Relaxed point defects in GeSnTe2 (R3m)

Each is one defect in a periodic cell, named by the atoms that it adds and removes. Nearby atoms may have rearranged, and its site needn't be the most stable one. Unless it was free, the lattice is the bulk crystal's, which may come from another functional.

Te in place of one Ge atom (Ge22Sn23Te47, charge +2), relaxed in r2SCAN+rVV10:
92
Lattice="0 2.4905 14.6653 12.9409 -2.4905 7.3326 10.7841 11.2072 0" pbc="T T T"
Te 2.231 1.3 1.529
Te 10.785 8.563 1.533
Sn 4.338 2.501 3.645
Sn 8.645 2.472 3.578
Sn 6.47 6.228 3.596
Sn 10.782 6.211 3.609
Sn 12.955 9.964 3.614
Te 6.462 3.725 5.347
Te 10.766 3.713 5.344
Te 12.908 7.445 5.347
Te 17.239 7.467 5.34
Te 4.304 -0.004 5.362
Te 8.616 -0.002 5.354
Te 8.622 7.433 5.355
Te 10.773 11.198 5.361
Ge 6.494 1.253 7.246
Ge 15.115 1.337 7.245
Ge 19.39 8.673 7.235
Ge 2.174 1.241 7.264
Ge 10.776 1.279 7.26
Ge 4.332 4.972 7.269
Ge 8.651 5.025 7.292
Ge 12.966 5.011 7.277
Ge 17.287 4.983 7.263
Ge 10.788 8.729 7.26
Ge 15.111 8.72 7.271
Te 4.308 2.477 8.784
Te 8.618 2.491 8.778
Te 12.927 2.489 8.776
Te 17.25 2.487 8.772
Te 6.46 6.219 8.784
Te 10.768 6.233 8.792
Te 15.088 6.219 8.782
Te 19.398 6.21 8.777
Te 8.607 9.953 8.778
Te 12.934 9.951 8.778
Te 17.233 9.962 8.771
Te 10.637 -1.193 8.879
Sn 12.949 0.015 10.95
Sn 2.177 3.739 10.873
Sn 10.772 3.747 10.916
Sn 15.102 3.738 10.922
Sn 6.464 3.751 10.922
Sn 8.635 7.483 10.932
Sn 12.964 7.47 10.924
Sn 17.273 7.46 10.92
Sn 10.788 11.192 10.902
Sn 15.132 11.17 10.902
Sn 8.618 0.016 10.952
Sn 21.576 7.456 10.96
Te 12.979 12.422 12.638
Te 6.43 1.227 12.688
Te 10.751 1.236 12.68
Te 15.089 1.243 12.694
Te 4.298 4.961 12.67
Te 8.615 4.971 12.681
Te 12.936 4.97 12.684
Te 17.242 4.975 12.679
Te 6.449 8.716 12.687
Te 10.774 8.708 12.685
Te 15.092 8.701 12.692
Te 19.394 8.709 12.679
Ge 4.373 2.503 14.574
Ge 8.649 2.509 14.598
Ge 12.96 2.505 14.602
Ge 6.468 6.224 14.584
Ge 10.753 6.224 14.571
Ge 15.064 6.201 14.554
Ge 19.399 6.236 14.612
Ge 8.625 9.912 14.565
Ge 12.996 9.943 14.596
Ge 17.276 9.967 14.6
Ge 21.582 9.975 14.595
Te 12.925 -0.006 16.114
Te 6.452 3.729 16.102
Te 10.771 3.732 16.106
Te 15.077 3.737 16.107
Te 8.603 7.447 16.103
Te 12.92 7.44 16.103
Te 17.244 7.458 16.117
Te 15.098 11.199 16.114
Te 19.398 11.209 16.113
Sn 10.78 1.247 18.232
Sn 17.258 4.987 18.248
Sn 15.087 8.739 18.245
Sn 19.369 8.696 18.21
Sn 6.485 1.253 18.259
Sn 12.952 5.026 18.25
Te 12.926 2.533 19.979
Te 15.078 6.221 20.012
Te 21.538 9.94 19.994
Te 12.971 0.03 21.962
